Relaxed point defects in CdGaAlSe4 (I-4)

Each is one defect in a periodic cell, named by the atoms that it adds and removes. Nearby atoms may have rearranged, and its site needn't be the most stable one. Unless it was free, the lattice is the bulk crystal's, which may come from another functional.

Be in place of one Al atom (Al7BeCd8Ga8Se32, charge +1, atomic moments summing to 1.3 μB), relaxed in r2SCAN+rVV10:
56
Lattice="-11.5487 0 0 0 -11.5487 0 -5.7743 -5.7743 10.7003" pbc="T T T"
Ga -8.667 -8.646 0.023
Ga -8.657 -2.9 0.018
Ga -2.892 -2.857 0.006
Se -1.388 -7.416 1.418
Se -4.157 -10.036 1.514
Se -10.105 -9.914 1.479
Se -7.35 -7.272 1.52
Se -9.971 -4.292 1.522
Se -4.183 -4.262 1.486
Se -7.335 -1.516 1.484
Se -1.571 -1.492 1.509
Be -11.54 -8.655 2.603
Al -5.752 -8.649 2.667
Al -11.553 -2.89 2.666
Al -5.759 -2.885 2.665
Se -10.179 -12.838 3.813
Se -4.398 -12.845 3.846
Se -7.142 -10.222 3.826
Se -4.364 -7.063 3.824
Se -12.938 -4.484 3.824
Se -12.76 -10.02 3.887
Se -10.347 -7.268 3.889
Se -7.142 -4.448 3.853
Cd -8.661 -14.402 5.327
Ga -11.532 -11.535 5.325
Ga -5.782 -11.541 5.333
Cd -8.634 -8.659 5.34
Ga -11.574 -5.774 5.343
Ga -5.759 -5.75 5.33
Cd -2.886 -2.879 5.326
Cd -2.905 -8.634 5.368
Se -12.843 -12.916 6.808
Se -7.08 -12.911 6.836
Se -10.221 -10.168 6.838
Se -4.459 -10.178 6.831
Se -7.054 -7.141 6.819
Se -10.228 -4.407 6.805
Se -4.436 -4.405 6.835
Se -12.85 -7.152 6.872
Al -14.425 -11.553 8.003
Al -8.655 -11.545 8.026
Al -8.648 -5.769 7.997
Al -14.421 -5.773 8.057
Se -13.063 -15.72 9.222
Se -7.275 -15.736 9.173
Se -15.802 -13.125 9.19
Se -10.03 -13.123 9.208
Se -13.07 -9.973 9.205
Se -7.302 -9.935 9.191
Se -15.802 -7.36 9.22
Se -10.026 -7.329 9.199
Cd -5.76 -11.498 10.643
Cd -11.538 -17.306 10.695
Ga -8.658 -14.437 10.693
Cd -11.552 -11.545 10.693
Cd -5.769 -5.767 10.684

Be in place of one Al atom (Al7BeCd8Ga8Se32, atomic moments summing to 0.7 μB), relaxed in r2SCAN+rVV10:
56
Lattice="-11.5487 0 0 0 -11.5487 0 -5.7743 -5.7743 10.7003" pbc="T T T"
Cd -11.52 -11.507 0.009
Cd -5.778 -11.533 0.012
Ga -8.7 -8.67 0.022
Ga -2.846 -8.653 0.019
Cd -5.771 -5.787 0.004
Cd -0.035 -5.813 0.003
Ga -8.67 -2.908 0.029
Ga -2.894 -2.876 0.024
Se -10.036 -9.963 1.512
Se -4.175 -10.034 1.516
Se -1.509 -7.362 1.509
Se -7.361 -7.289 1.51
Se -9.99 -4.303 1.518
Se -4.193 -4.269 1.509
Se -7.344 -1.529 1.502
Se -1.56 -1.495 1.505
Be -11.546 -8.662 2.447
Al -5.768 -8.657 2.672
Al -11.552 -2.895 2.674
Al -5.769 -2.895 2.682
Se -10.178 -12.853 3.829
Se -7.14 -10.244 3.839
Se -4.416 -7.062 3.848
Se -12.936 -4.464 3.846
Se -4.406 -12.86 3.868
Se -12.726 -9.994 3.856
Se -10.391 -7.316 3.861
Se -7.146 -4.457 3.879
Cd -8.669 -14.413 5.349
Ga -11.535 -11.524 5.311
Cd -8.65 -8.668 5.32
Cd -2.901 -8.636 5.333
Ga -11.578 -5.796 5.327
Ga -5.78 -11.543 5.353
Ga -5.776 -5.777 5.369
Cd -14.439 -2.895 5.359
Se -12.85 -12.89 6.81
Se -10.223 -10.172 6.84
Se -4.449 -10.168 6.828
Se -7.089 -7.173 6.841
Se -10.23 -4.442 6.803
Se -7.085 -12.914 6.856
Se -12.861 -7.162 6.864
Se -4.451 -4.417 6.862
Al -8.668 -11.55 8.039
Al -14.425 -11.537 8.017
Al -8.662 -5.794 8.019
Al -14.424 -5.782 8.055
Se -7.306 -15.76 9.189
Se -13.071 -15.728 9.223
Se -15.792 -13.104 9.194
Se -10.027 -13.136 9.218
Se -13.066 -9.968 9.224
Se -7.308 -9.965 9.222
Se -15.806 -7.358 9.231
Se -10.04 -7.346 9.226
